Relaxed crystal structures

LaSc3InN5 (P4mm), relaxed in r2SCAN:
{"group": "P4mm", "cell": {"a": 4.462, "c": 7.371}, "sites": [["La", "1a", 0, 0, 0], ["Sc", "1b", 0.5, 0.5, 0.1566], ["Sc", "2c", 0.5, 0, 0.4374], ["In", "1b", 0.5, 0.5, 0.7516], ["N", "1a", 0, 0, 0.455], ["N", "1a", 0, 0, 0.6436], ["N", "1b", 0.5, 0.5, 0.4549], ["N", "2c", 0.5, 0, 0.1532]]}

LaSc3InN5 (R3m), relaxed in r2SCAN:
{"group": "R3m", "cell": {"a": 3.319, "c": 40.553}, "sites": [["La", "3a", 0, 0, 0], ["In", "3a", 0, 0, 0.4051], ["Sc", "3a", 0, 0, 0.8021], ["Sc", "3a", 0, 0, 0.1984], ["Sc", "3a", 0, 0, 0.5946], ["N", "3a", 0, 0, 0.7066], ["N", "3a", 0, 0, 0.1061], ["N", "3a", 0, 0, 0.5012], ["N", "3a", 0, 0, 0.8974], ["N", "3a", 0, 0, 0.2934]]}

LaSc3InN5 (Cm), relaxed in r2SCAN:
{"group": "Cm", "cell": {"a": 10.833, "b": 3.298, "c": 8.329, "beta": 117.47}, "sites": [["La", "2a", 0, 0, 0], ["In", "2a", 0.8144, 0, 0.2239], ["Sc", "2a", 0.6083, 0, 0.4139], ["Sc", "2a", 0.3969, 0, 0.5923], ["Sc", "2a", 0.1821, 0, 0.7702], ["N", "2a", 0.2031, 0, 0.3196], ["N", "2a", 0.005, 0, 0.5032], ["N", "2a", 0.7887, 0, 0.6771], ["N", "2a", 0.5864, 0, 0.8491], ["N", "2a", 0.3899, 0, 0.1118]]}

LaSc3InN5 (P-3), relaxed in r2SCAN:
{"group": "P-3", "cell": {"a": 6.418, "c": 30.659}, "sites": [["La", "2d", "1/3", "2/3", -0.001], ["N", "6g", 0.3785, -0.004, 0.0556], ["La", "6g", 0.6719, -0.0114, 0.0955], ["N", "2c", 0, 0, 0.1608], ["N", "2d", "2/3", "1/3", 0.1597], ["N", "2d", "1/3", "2/3", 0.1404], ["In", "6g", 0.3359, 0.1623, 0.2009], ["In", "2d", "1/3", "2/3", 0.2063], ["N", "2c", 0, 0, 0.2534], ["N", "6g", 0.5009, 0.0005, 0.2463], ["Sc", "2d", "2/3", "1/3", 0.2886], ["Sc", "6g", 0.1648, 0.3288, 0.289], ["N", "2d", "1/3", "2/3", 0.3317], ["N", "6g", 0.3368, 0.1685, 0.331], ["Sc", "2c", 0, 0, 0.3739], ["Sc", "6g", 0.4999, -0.0002, 0.3732], ["N", "2d", "2/3", "1/3", 0.4159], ["N", "6g", 0.1662, 0.3323, 0.4155], ["Sc", "2d", "1/3", "2/3", 0.4578], ["Sc", "6g", 0.3337, 0.1669, 0.4578], ["N", "1b", 0, 0, 0.5], ["N", "3f", 0.5, 0, 0.5]]}

LaSc3InN5 (P3), relaxed in r2SCAN:
{"group": "P3", "cell": {"a": 6.414, "c": 30.584}, "sites": [["N", "1a", 0, 0, 0], ["N", "3d", 0.5015, 0.0039, -0.0005], ["La", "1c", "2/3", "1/3", 0.0491], ["La", "1b", "1/3", "2/3", 0.0483], ["In", "1a", 0, 0, 0.0674], ["N", "3d", 0.3161, -0.0018, 0.1102], ["La", "3d", 0.6633, 0, 0.152], ["N", "1a", 0, 0, 0.205], ["N", "1b", "1/3", "2/3", 0.2055], ["N", "1c", "2/3", "1/3", 0.2059], ["In", "3d", 0.3324, -0.0002, 0.2407], ["N", "3d", 0.3329, -0.0028, 0.307], ["La", "3d", 0.6615, -0.0042, 0.3442], ["N", "1a", 0, 0, 0.4043], ["N", "1c", "2/3", "1/3", 0.405], ["N", "1b", "1/3", "2/3", 0.3871], ["In", "3d", 0.3334, 0.161, 0.4483], ["In", "1b", "1/3", "2/3", 0.4535], ["N", "1a", 0, 0, 0.4978], ["N", "3d", 0.5019, 0.0014, 0.4918], ["Sc", "1c", "2/3", "1/3", 0.536], ["Sc", "3d", 0.165, 0.329, 0.5365], ["N", "1b", "1/3", "2/3", 0.5769], ["N", "3d", 0.336, 0.1681, 0.5766], ["Sc", "1a", 0, 0, 0.6217], ["Sc", "3d", 0.4999, -0.0001, 0.621], ["N", "1c", "2/3", "1/3", 0.6615], ["N", "3d", 0.1663, 0.3327, 0.6613], ["Sc", "1b", "1/3", "2/3", 0.7058], ["Sc", "3d", 0.3334, 0.1667, 0.7058], ["N", "1a", 0, 0, 0.746], ["N", "3d", 0.5001, 0.0002, 0.746], ["Sc", "1c", "2/3", "1/3", 0.7901], ["Sc", "3d", 0.1669, 0.3338, 0.7906], ["N", "1b", "1/3", "2/3", 0.8302], ["N", "3d", 0.3331, 0.1666, 0.8308], ["Sc", "1a", 0, 0, 0.8754], ["Sc", "3d", 0.5025, 0.005, 0.875], ["N", "1c", "2/3", "1/3", 0.9145], ["N", "3d", 0.167, 0.3339, 0.9155], ["Sc", "1b", "1/3", "2/3", 0.954], ["Sc", "3d", 0.3294, 0.1646, 0.9621]]}

LaSc3InN5 (P3), relaxed in r2SCAN:
{"group": "P3", "cell": {"a": 6.428, "c": 30.224}, "sites": [["N", "1a", 0, 0, 0], ["N", "3d", 0.4996, -0.0102, -0.0059], ["In", "3d", 0.1721, 0.3451, 0.0378], ["N", "3d", 0.0381, 0.3598, 0.0994], ["La", "1c", "2/3", "1/3", 0.1242], ["La", "1a", 0, 0, 0.1355], ["In", "1b", "1/3", "2/3", 0.1383], ["N", "3d", 0.6731, 0.0052, 0.1912], ["La", "3d", 0.3371, 0.0006, 0.2318], ["N", "1a", 0, 0, 0.2918], ["N", "1b", "1/3", "2/3", 0.2924], ["N", "1c", "2/3", "1/3", 0.2911], ["La", "3d", 0.6702, 0.0027, 0.3346], ["N", "3d", 0.319, -0.0332, 0.3886], ["In", "3d", 0.335, 0.1669, 0.444], ["In", "1b", "1/3", "2/3", 0.427], ["N", "1a", 0, 0, 0.4849], ["N", "3d", 0.5072, -0.0009, 0.4852], ["Sc", "1c", "2/3", "1/3", 0.5289], ["Sc", "3d", 0.1689, 0.3376, 0.5276], ["N", "1b", "1/3", "2/3", 0.5691], ["N", "3d", 0.3332, 0.1669, 0.5693], ["Sc", "1a", 0, 0, 0.6132], ["Sc", "3d", 0.4999, -0.0001, 0.6138], ["N", "1c", "2/3", "1/3", 0.6549], ["N", "3d", 0.1667, 0.3334, 0.6548], ["Sc", "1b", "1/3", "2/3", 0.6993], ["Sc", "3d", 0.3333, 0.1667, 0.6992], ["N", "1a", 0, 0, 0.7406], ["N", "3d", 0.4998, -0.0004, 0.7404], ["Sc", "1c", "2/3", "1/3", 0.7847], ["Sc", "3d", 0.1663, 0.3326, 0.7848], ["N", "1b", "1/3", "2/3", 0.8263], ["N", "3d", 0.3351, 0.1675, 0.8259], ["Sc", "1a", 0, 0, 0.8714], ["Sc", "3d", 0.5, -0.0001, 0.87], ["N", "1c", "2/3", "1/3", 0.9129], ["N", "3d", 0.1651, 0.331, 0.9111], ["Sc", "1b", "1/3", "2/3", 0.9532], ["Sc", "3d", 0.3435, 0.1709, 0.9572]]}

LaSc3InN5 (P1), relaxed in r2SCAN:
{"group": "P1", "cell": {"a": 6.449, "b": 6.448, "c": 30.508, "alpha": 89.11, "beta": 92.01, "gamma": 120.01}, "sites": [["N", "1a", 0, 0, 0.004], ["N", "1a", 0.5006, -0.0093, -0.0009], ["N", "1a", 0.0085, 0.5106, -0.0009], ["N", "1a", 0.4888, 0.4987, -0.0009], ["In", "1a", 0.1729, 0.3432, 0.0408], ["In", "1a", 0.6638, 0.8244, 0.0409], ["In", "1a", 0.1827, 0.834, 0.0408], ["N", "1a", 0.0697, 0.352, 0.1043], ["N", "1a", 0.6672, 0.7037, 0.1044], ["N", "1a", 0.316, 0.9494, 0.1042], ["La", "1a", 0.6868, 0.3349, 0.1198], ["La", "1a", 0.0248, 0.0023, 0.1416], ["In", "1a", 0.3565, 0.6688, 0.1378], ["N", "1a", 0.6971, 0.3341, 0.1946], ["N", "1a", 0.0358, 0.0037, 0.2168], ["N", "1a", 0.3645, 0.6692, 0.2059], ["La", "1a", 0.3889, 0.0115, 0.2416], ["La", "1a", 0.0299, 0.3445, 0.2413], ["La", "1a", 0.6971, 0.6532, 0.2412], ["N", "1a", 0.7056, -0.0004, 0.3025], ["N", "1a", 0.0407, 0.6561, 0.3026], ["N", "1a", 0.4007, 0.3509, 0.3029], ["La", "1a", 0.0478, -0.0031, 0.3396], ["La", "1a", 0.3958, 0.6699, 0.344], ["La", "1a", 0.7249, 0.3436, 0.3455], ["N", "1a", 0.4001, 0.0003, 0.4065], ["N", "1a", 0.066, 0.3334, 0.4066], ["N", "1a", 0.7432, 0.6865, 0.388], ["In", "1a", 0.7375, 0.6592, 0.454], ["In", "1a", 0.2322, 0.6635, 0.4485], ["In", "1a", 0.7401, 0.1548, 0.4483], ["In", "1a", 0.2399, 0.1672, 0.4473], ["N", "1a", 0.4132, -0.0074, 0.5001], ["N", "1a", 0.914, -0.0046, 0.4933], ["N", "1a", 0.4111, 0.4938, 0.4933], ["N", "1a", 0.9115, 0.493, 0.4934], ["Sc", "1a", 0.0864, 0.3276, 0.536], ["Sc", "1a", 0.5839, 0.3223, 0.5365], ["Sc", "1a", 0.0911, 0.8307, 0.5366], ["Sc", "1a", 0.5836, 0.8294, 0.5367], ["N", "1a", 0.2585, 0.1631, 0.5782], ["N", "1a", 0.7635, 0.1631, 0.5782], ["N", "1a", 0.2586, 0.6581, 0.5783], ["N", "1a", 0.7602, 0.6612, 0.5788], ["Sc", "1a", 0.4342, -0.005, 0.6219], ["Sc", "1a", 0.934, -0.005, 0.6211], ["Sc", "1a", 0.4344, 0.4954, 0.6211], ["Sc", "1a", 0.9342, 0.4955, 0.621], ["N", "1a", 0.108, 0.3287, 0.6634], ["N", "1a", 0.6075, 0.3279, 0.6631], ["N", "1a", 0.1092, 0.8299, 0.6629], ["N", "1a", 0.6078, 0.8299, 0.663], ["Sc", "1a", 0.2821, 0.1634, 0.7059], ["Sc", "1a", 0.7826, 0.1634, 0.7059], ["Sc", "1a", 0.2819, 0.6624, 0.7061], ["Sc", "1a", 0.782, 0.6626, 0.706], ["N", "1a", 0.4558, -0.0037, 0.7479], ["N", "1a", 0.9559, -0.0036, 0.748], ["N", "1a", 0.4563, 0.4974, 0.7477], ["N", "1a", 0.9563, 0.4974, 0.7477], ["Sc", "1a", 0.1296, 0.3297, 0.7908], ["Sc", "1a", 0.63, 0.3305, 0.7906], ["Sc", "1a", 0.1298, 0.8312, 0.7906], ["Sc", "1a", 0.6308, 0.8312, 0.7906], ["N", "1a", 0.3056, 0.1656, 0.8324], ["N", "1a", 0.8033, 0.1656, 0.8324], ["N", "1a", 0.3039, 0.6644, 0.8328], ["N", "1a", 0.8031, 0.6628, 0.8325], ["Sc", "1a", 0.4777, -0.0019, 0.875], ["Sc", "1a", 0.9781, -0.0017, 0.8765], ["Sc", "1a", 0.4779, 0.4987, 0.875], ["Sc", "1a", 0.9782, 0.4986, 0.875], ["N", "1a", 0.1506, 0.3298, 0.9168], ["N", "1a", 0.652, 0.3323, 0.9184], ["N", "1a", 0.1507, 0.8336, 0.9168], ["N", "1a", 0.6542, 0.8336, 0.9168], ["Sc", "1a", 0.3362, 0.1713, 0.9612], ["Sc", "1a", 0.8209, 0.1711, 0.9612], ["Sc", "1a", 0.3255, 0.666, 0.9577], ["Sc", "1a", 0.821, 0.6559, 0.9613]]}

LaSc3InN5 (P3), relaxed in r2SCAN:
{"group": "P3", "cell": {"a": 6.426, "c": 30.907}, "sites": [["N", "1a", 0, 0, 0], ["N", "3d", 0.5018, 0.0041, 0.0001], ["La", "1c", "2/3", "1/3", 0.0479], ["La", "1b", "1/3", "2/3", 0.0471], ["In", "1a", 0, 0, 0.0662], ["N", "3d", 0.3121, -0.0016, 0.11], ["La", "3d", 0.6582, 0.0005, 0.1486], ["N", "3d", 0.6661, 0.0002, 0.2219], ["In", "3d", 0.3326, -0.0001, 0.2489], ["N", "3d", 0.3331, -0.0026, 0.3151], ["La", "3d", 0.661, -0.0048, 0.3496], ["N", "1a", 0, 0, 0.4122], ["N", "1c", "2/3", "1/3", 0.4125], ["N", "1b", "1/3", "2/3", 0.3943], ["In", "3d", 0.3342, 0.1612, 0.4537], ["In", "1b", "1/3", "2/3", 0.4596], ["N", "1a", 0, 0, 0.5046], ["N", "3d", 0.5015, 0.0013, 0.4982], ["Sc", "1c", "2/3", "1/3", 0.5406], ["Sc", "3d", 0.1648, 0.3287, 0.5411], ["N", "1b", "1/3", "2/3", 0.5825], ["N", "3d", 0.3363, 0.1682, 0.5821], ["Sc", "1a", 0, 0, 0.6253], ["Sc", "3d", 0.4999, -0.0001, 0.6246], ["N", "1c", "2/3", "1/3", 0.6661], ["N", "3d", 0.1662, 0.3325, 0.6658], ["Sc", "1b", "1/3", "2/3", 0.7085], ["Sc", "3d", 0.3335, 0.1667, 0.7085], ["N", "1a", 0, 0, 0.7496], ["N", "3d", 0.5001, 0.0002, 0.7495], ["Sc", "1c", "2/3", "1/3", 0.7918], ["Sc", "3d", 0.1669, 0.3338, 0.7923], ["N", "1b", "1/3", "2/3", 0.8328], ["N", "3d", 0.3332, 0.1666, 0.8333], ["Sc", "1a", 0, 0, 0.8762], ["Sc", "3d", 0.5025, 0.005, 0.8758], ["N", "1c", "2/3", "1/3", 0.9162], ["N", "3d", 0.1668, 0.3337, 0.9171], ["Sc", "1b", "1/3", "2/3", 0.9539], ["Sc", "3d", 0.3297, 0.1648, 0.9619]]}

Sc3InN4 (Cmmm), relaxed in r2SCAN:
{"group": "Cmmm", "cell": {"a": 9.111, "b": 6.389, "c": 3.216}, "sites": [["In", "2a", 0, 0, 0], ["Sc", "2b", 0.5, 0, 0], ["Sc", "4f", 0.25, 0.25, 0.5], ["N", "4g", 0.2563, 0, 0], ["N", "4j", 0, 0.2575, 0.5]]}

LaSc3InN5 (P1), relaxed in r2SCAN:
{"group": "P1", "cell": {"a": 4.432, "b": 4.432, "c": 58.962, "alpha": 88.88, "beta": 91.1, "gamma": 89.94}, "sites": [["La", "1a", 0.23, 0.23, 0.044], ["N", "1a", 0.914, 0.7108, 0.0423], ["N", "1a", 0.7101, 0.9149, 0.0423], ["La", "1a", 0.7585, 0.7358, 0.0852], ["N", "1a", 0.3619, 0.3433, 0.0853], ["N", "1a", 0.1535, 0.1345, 0.0854], ["La", "1a", 0.2716, 0.2287, 0.1278], ["N", "1a", 0.8763, 0.6262, 0.1277], ["N", "1a", 0.6692, 0.8337, 0.1277], ["La", "1a", 0.7834, 0.7192, 0.1705], ["N", "1a", 0.388, 0.3221, 0.1703], ["N", "1a", 0.1809, 0.1143, 0.1704], ["La", "1a", 0.2959, 0.2086, 0.2127], ["N", "1a", 0.8969, 0.6012, 0.213], ["N", "1a", 0.6892, 0.8096, 0.213], ["La", "1a", 0.8101, 0.6908, 0.2554], ["N", "1a", 0.4019, 0.3066, 0.2555], ["N", "1a", 0.1933, 0.0976, 0.2552], ["La", "1a", 0.3079, 0.1735, 0.2967], ["N", "1a", 0.9372, 0.5926, 0.2986], ["N", "1a", 0.7272, 0.8034, 0.2987], ["La", "1a", 0.8362, 0.6707, 0.3399], ["N", "1a", 0.4019, 0.2997, 0.3407], ["N", "1a", 0.2069, 0.1035, 0.3409], ["In", "1a", 0.3409, 0.6512, 0.3892], ["In", "1a", 0.8396, 0.152, 0.3894], ["In", "1a", 0.2972, 0.1027, 0.4323], ["In", "1a", 0.7968, 0.6016, 0.4333], ["In", "1a", 0.5509, 0.3027, 0.4802], ["In", "1a", 1.0532, 0.8046, 0.4804], ["In", "1a", 0.0114, 0.779, 0.5324], ["In", "1a", 0.5116, 0.2792, 0.5324], ["N", "1a", 0.0259, 0.7684, 0.5741], ["N", "1a", 0.526, 0.2684, 0.5741], ["Sc", "1a", 0.0259, 0.2684, 0.5745], ["Sc", "1a", 0.5259, 0.7684, 0.5745], ["Sc", "1a", 0.0357, 0.7585, 0.6124], ["Sc", "1a", 0.5357, 0.2585, 0.6124], ["N", "1a", 0.0355, 0.2587, 0.6117], ["N", "1a", 0.5355, 0.7588, 0.6116], ["N", "1a", 0.0454, 0.7486, 0.6503], ["N", "1a", 0.5454, 0.2486, 0.6503], ["Sc", "1a", 0.0455, 0.2486, 0.6508], ["Sc", "1a", 0.5455, 0.7486, 0.6508], ["Sc", "1a", 0.0554, 0.7386, 0.6892], ["Sc", "1a", 0.5554, 0.2386, 0.6892], ["N", "1a", 0.0553, 0.2387, 0.6888], ["N", "1a", 0.5553, 0.7387, 0.6888], ["N", "1a", 0.0651, 0.7287, 0.7273], ["N", "1a", 0.5652, 0.2287, 0.7273], ["Sc", "1a", 0.0652, 0.2286, 0.7276], ["Sc", "1a", 0.5652, 0.7286, 0.7276], ["Sc", "1a", 0.0751, 0.7187, 0.766], ["Sc", "1a", 0.5751, 0.2186, 0.766], ["N", "1a", 0.0751, 0.2187, 0.7658], ["N", "1a", 0.575, 0.7187, 0.7658], ["N", "1a", 0.0849, 0.7087, 0.8043], ["N", "1a", 0.5849, 0.2087, 0.8043], ["Sc", "1a", 0.0849, 0.2087, 0.8043], ["Sc", "1a", 0.585, 0.7087, 0.8044], ["Sc", "1a", 0.0948, 0.6987, 0.8428], ["Sc", "1a", 0.5948, 0.1987, 0.8428], ["N", "1a", 0.0949, 0.1987, 0.8429], ["N", "1a", 0.5947, 0.6987, 0.8427], ["N", "1a", 0.1045, 0.6889, 0.8813], ["N", "1a", 0.6048, 0.1886, 0.8813], ["Sc", "1a", 0.1047, 0.1888, 0.8811], ["Sc", "1a", 0.6047, 0.6887, 0.8813], ["Sc", "1a", 0.1146, 0.679, 0.9196], ["Sc", "1a", 0.6148, 0.1788, 0.9196], ["N", "1a", 0.1151, 0.179, 0.9201], ["N", "1a", 0.6138, 0.6782, 0.9193], ["N", "1a", 0.1229, 0.6704, 0.9584], ["N", "1a", 0.6262, 0.1671, 0.9584], ["Sc", "1a", 0.1253, 0.1698, 0.9578], ["Sc", "1a", 0.624, 0.6682, 0.9583], ["Sc", "1a", 0.1317, 0.6637, -0.004], ["Sc", "1a", 0.6389, 0.1565, -0.004], ["N", "1a", 0.1394, 0.1629, -0.0015], ["N", "1a", 0.6264, 0.652, -0.0054]]}

LaSc3InN5 (P1), relaxed in r2SCAN:
{"group": "P1", "cell": {"a": 4.461, "b": 4.462, "c": 57.663, "alpha": 89.42, "beta": 90.8, "gamma": 90.01}, "sites": [["N", "1a", 0.25, 0.75, 0.038], ["N", "1a", 0.7499, 0.2503, 0.038], ["In", "1a", 0.7495, 0.7505, 0.0354], ["La", "1a", 0.2524, 0.2478, 0.0534], ["La", "1a", 0.7619, 0.7373, 0.1027], ["N", "1a", 0.3602, 0.3429, 0.1003], ["N", "1a", 0.1539, 0.1364, 0.1001], ["La", "1a", 0.2502, 0.2143, 0.1437], ["N", "1a", 0.898, 0.6515, 0.1434], ["N", "1a", 0.6874, 0.8631, 0.1433], ["La", "1a", 0.7752, 0.7285, 0.1867], ["N", "1a", 0.3816, 0.3287, 0.1869], ["N", "1a", 0.1753, 0.1218, 0.1873], ["La", "1a", 0.2938, 0.2301, 0.2304], ["N", "1a", 0.8772, 0.6032, 0.2298], ["N", "1a", 0.6695, 0.8118, 0.2302], ["La", "1a", 0.8042, 0.7002, 0.2721], ["N", "1a", 0.3765, 0.341, 0.2743], ["N", "1a", 0.166, 0.1313, 0.2742], ["La", "1a", 0.2879, 0.2055, 0.3162], ["N", "1a", 0.93, 0.6528, 0.3174], ["N", "1a", 0.7357, 0.8461, 0.3172], ["In", "1a", 0.3047, 0.6876, 0.3655], ["In", "1a", 0.8011, 0.191, 0.3657], ["In", "1a", 0.0648, -0.1315, 0.4128], ["In", "1a", 0.5676, 0.3679, 0.4136], ["In", "1a", 0.1326, 0.3312, 0.4567], ["In", "1a", 0.6355, 0.8306, 0.4571], ["La", "1a", 0.1546, 0.819, 0.5107], ["N", "1a", 0.1574, 0.317, 0.5259], ["N", "1a", 0.6574, 0.817, 0.5259], ["In", "1a", 0.6578, 0.3167, 0.5278], ["N", "1a", 0.1649, 0.8116, 0.5677], ["N", "1a", 0.6648, 0.3117, 0.5666], ["Sc", "1a", 0.1645, 0.3119, 0.5652], ["Sc", "1a", 0.6645, 0.8119, 0.5652], ["Sc", "1a", 0.1717, 0.8067, 0.6048], ["Sc", "1a", 0.6718, 0.3066, 0.6053], ["N", "1a", 0.1719, 0.3066, 0.6058], ["N", "1a", 0.6718, 0.8066, 0.6058], ["N", "1a", 0.179, 0.8014, 0.6451], ["N", "1a", 0.6789, 0.3015, 0.6448], ["Sc", "1a", 0.1788, 0.3015, 0.6443], ["Sc", "1a", 0.6788, 0.8015, 0.6443], ["Sc", "1a", 0.1859, 0.7964, 0.6836], ["Sc", "1a", 0.6859, 0.2964, 0.6837], ["N", "1a", 0.186, 0.2964, 0.6841], ["N", "1a", 0.686, 0.7964, 0.6841], ["N", "1a", 0.1931, 0.7912, 0.7232], ["N", "1a", 0.6931, 0.2913, 0.7232], ["Sc", "1a", 0.193, 0.2913, 0.7229], ["Sc", "1a", 0.693, 0.7913, 0.7229], ["Sc", "1a", 0.2001, 0.7862, 0.7622], ["Sc", "1a", 0.7001, 0.2862, 0.7622], ["N", "1a", 0.2001, 0.2861, 0.7623], ["N", "1a", 0.7001, 0.7861, 0.7623], ["N", "1a", 0.2072, 0.781, 0.8014], ["N", "1a", 0.7072, 0.281, 0.8014], ["Sc", "1a", 0.2072, 0.281, 0.8015], ["Sc", "1a", 0.7072, 0.781, 0.8015], ["Sc", "1a", 0.2143, 0.7759, 0.8407], ["Sc", "1a", 0.7143, 0.2759, 0.8407], ["N", "1a", 0.2142, 0.2759, 0.8405], ["N", "1a", 0.7143, 0.7759, 0.8406], ["N", "1a", 0.2213, 0.7708, 0.8797], ["N", "1a", 0.7213, 0.2708, 0.8797], ["Sc", "1a", 0.2214, 0.2708, 0.88], ["Sc", "1a", 0.7214, 0.7708, 0.88], ["Sc", "1a", 0.2285, 0.7657, 0.9193], ["Sc", "1a", 0.7285, 0.2657, 0.9193], ["N", "1a", 0.2284, 0.2658, 0.9186], ["N", "1a", 0.7284, 0.7657, 0.919], ["N", "1a", 0.2355, 0.7606, 0.958], ["N", "1a", 0.7355, 0.2606, 0.958], ["Sc", "1a", 0.2356, 0.2605, 0.9588], ["Sc", "1a", 0.7355, 0.7606, 0.9583], ["Sc", "1a", 0.2428, 0.7553, -0.0017], ["Sc", "1a", 0.7428, 0.2554, -0.0017], ["N", "1a", 0.2424, 0.2556, 0.996], ["N", "1a", 0.7426, 0.7555, 0.9971]]}

LaSc3InN5 (C2/m), relaxed in r2SCAN:
{"group": "C2/m", "cell": {"a": 14.001, "b": 3.3, "c": 22.662, "beta": 99.12}, "sites": [["La", "4i", 0.2834, 0, 0.1368], ["La", "4i", 0.4618, 0, 0.9111], ["Sc", "4i", 0.0657, 0, 0.3412], ["Sc", "4i", 0.1523, 0, 0.4778], ["Sc", "4i", 0.2405, 0, 0.6152], ["Sc", "4i", 0.3264, 0, 0.7563], ["Sc", "4i", 0.3642, 0, 0.2939], ["Sc", "4i", 0.4554, 0, 0.4313], ["In", "4i", 0.0194, 0, 0.7911], ["In", "4i", 0.1529, 0, 0.9875], ["N", "2a", 0, 0, 0], ["N", "2c", 0, 0, 0.5], ["N", "4i", 0.0884, 0, 0.6369], ["N", "4i", 0.0881, 0, 0.8868], ["N", "4i", 0.1278, 0, 0.1771], ["N", "4i", 0.1778, 0, 0.7723], ["N", "4i", 0.2154, 0, 0.3169], ["N", "4i", 0.297, 0, 0.9504], ["N", "4i", 0.3039, 0, 0.4545], ["N", "4i", 0.3921, 0, 0.5917], ["N", "4i", 0.4787, 0, 0.7264]]}
